Relaxed surfaces of Ir4Te7I8Cu8 (P3m1)

Miller indices refer to the conventional cell with roughly a = 8.0 Å, c = 12.5 Å. A slab's termination, or an adsorbate's site, needn't be the most stable one. Unless it was free, the lattice is the bulk crystal's, which may come from another functional.

A (0001) slab (8 Cu, 8 I, 4 Ir and 7 Te atoms), relaxed in r2SCAN with the first 11 atoms held:
27
Lattice="8.0898 0 0 -4.0449 7.006 0 0 0 24.2411" pbc="T T F"
Te 0 2.382 5.896
Te -1.982 5.815 5.896
Te 1.982 5.815 5.896
Ir 0 0 7.18
Ir -1.876 3.587 7.378
Ir 1.876 3.587 7.378
Ir 0 6.837 7.378
Te 2.027 1.17 8.432
Te 6.063 1.17 8.432
Te 4.045 4.666 8.432
Te 0 4.671 8.671
I 0 2.33 11.994
I 4.045 2.335 11.976
I -2.027 5.841 11.994
I 2.027 5.841 11.994
Cu 2.031 1.173 13.271
Cu 6.059 1.173 13.271
Cu 0 4.671 13.271
Cu 4.045 4.661 13.271
Cu 0 2.339 14.58
Cu 4.045 2.335 14.566
Cu -2.019 5.836 14.58
Cu 2.019 5.836 14.58
I 2.024 1.168 15.856
I 6.066 1.168 15.856
I 0 4.671 15.863
I 4.045 4.669 15.856

A (0001) slab with H added as an adsorbate (8 Cu, 1 H, 8 I, 4 Ir and 7 Te atoms), relaxed in r2SCAN with the first 16 atoms held:
28
Lattice="8.0898 0 0 -4.0449 7.006 0 0 0 24.2411" pbc="T T F"
I 2.023 1.168 5.909
I 6.067 1.168 5.909
I 0 4.671 5.91
I 4.045 4.67 5.909
Cu 0 2.339 7.191
Cu 4.045 2.335 7.201
Cu -2.02 5.837 7.191
Cu 2.02 5.837 7.191
Cu 2.031 1.172 8.491
Cu 6.059 1.172 8.491
Cu 0 4.671 8.503
Cu 4.045 4.661 8.491
I 0 2.327 9.777
I 4.045 2.335 9.793
I -2.03 5.843 9.777
I 2.03 5.843 9.777
Te 0 4.705 12.949
Te 4.045 4.734 13.301
Te 2.048 1.216 13.429
Te 6.042 1.216 13.429
Ir -1.848 3.687 14.352
Ir 1.848 3.687 14.352
Ir 0 6.897 14.547
Ir 0 0.037 14.646
H 4.045 1.013 15.679
Te 0 2.473 15.855
Te -2.028 5.802 15.938
Te 2.028 5.802 15.938

A (0001) slab with H added as an adsorbate (8 Cu, 1 H, 8 I, 4 Ir and 7 Te atoms), relaxed in r2SCAN with the first 16 atoms held:
28
Lattice="8.0898 0 0 -4.0449 7.006 0 0 0 24.2411" pbc="T T F"
I 2.023 1.168 5.909
I 6.067 1.168 5.909
I 0 4.671 5.91
I 4.045 4.67 5.909
Cu 0 2.339 7.191
Cu 4.045 2.335 7.201
Cu -2.02 5.837 7.191
Cu 2.02 5.837 7.191
Cu 2.031 1.172 8.491
Cu 6.059 1.172 8.491
Cu 0 4.671 8.503
Cu 4.045 4.661 8.491
I 0 2.327 9.777
I 4.045 2.335 9.793
I -2.03 5.843 9.777
I 2.03 5.843 9.777
Te 0.003 4.675 13.067
Te 1.999 1.155 13.328
Te 6.096 1.153 13.326
Te 4.046 4.707 13.323
Ir -1.881 3.587 14.356
Ir 1.884 3.588 14.36
Ir 0.002 6.845 14.364
Ir 0.002 0.003 14.791
Te 0 2.486 15.873
Te -1.896 5.765 15.876
Te 1.899 5.767 15.879
H 0.008 0.015 16.35

A (0001) slab with S added as an adsorbate (8 Cu, 8 I, 4 Ir, 1 S and 7 Te atoms), relaxed in r2SCAN with the first 16 atoms held:
28
Lattice="8.0898 0 0 -4.0449 7.006 0 0 0 24.2411" pbc="T T F"
I 2.023 1.168 5.909
I 6.067 1.168 5.909
I 0 4.671 5.91
I 4.045 4.67 5.909
Cu 0 2.339 7.191
Cu 4.045 2.335 7.201
Cu -2.02 5.837 7.191
Cu 2.02 5.837 7.191
Cu 2.031 1.172 8.491
Cu 6.059 1.172 8.491
Cu 0 4.671 8.503
Cu 4.045 4.661 8.491
I 0 2.327 9.777
I 4.045 2.335 9.793
I -2.03 5.843 9.777
I 2.03 5.843 9.777
Te 1.99 1.149 13.268
Te 6.059 1.149 13.268
Te 4.025 4.673 13.268
Te -0.02 4.659 13.431
Ir 4.024 6.994 14.568
Ir 4.025 0.092 14.672
Ir 2.092 3.44 14.672
Ir 5.958 3.44 14.672
S 4.025 2.324 15.46
Te -0.02 2.303 15.894
Te -2.061 5.837 15.894
Te 2.019 5.837 15.895

A (0001) slab (8 Cu, 8 I, 4 Ir and 7 Te atoms), relaxed in r2SCAN with the first 16 atoms held:
27
Lattice="8.0898 0 0 -4.0449 7.006 0 0 0 24.2411" pbc="T T F"
I 2.023 1.168 5.909
I 6.067 1.168 5.909
I 0 4.671 5.91
I 4.045 4.67 5.909
Cu 0 2.339 7.191
Cu 4.045 2.335 7.201
Cu -2.02 5.837 7.191
Cu 2.02 5.837 7.191
Cu 2.031 1.172 8.491
Cu 6.059 1.172 8.491
Cu 0 4.671 8.503
Cu 4.045 4.661 8.491
I 0 2.327 9.777
I 4.045 2.335 9.793
I -2.03 5.843 9.777
I 2.03 5.843 9.777
Te -0.009 4.665 13.065
Te 2.006 1.158 13.345
Te 6.046 1.163 13.343
Te 4.03 4.655 13.343
Ir -1.88 3.585 14.378
Ir 1.855 3.579 14.383
Ir -0.018 6.823 14.383
Ir 4.026 6.995 14.602
Te -0.017 2.376 15.869
Te -1.996 5.803 15.869
Te 1.96 5.802 15.867
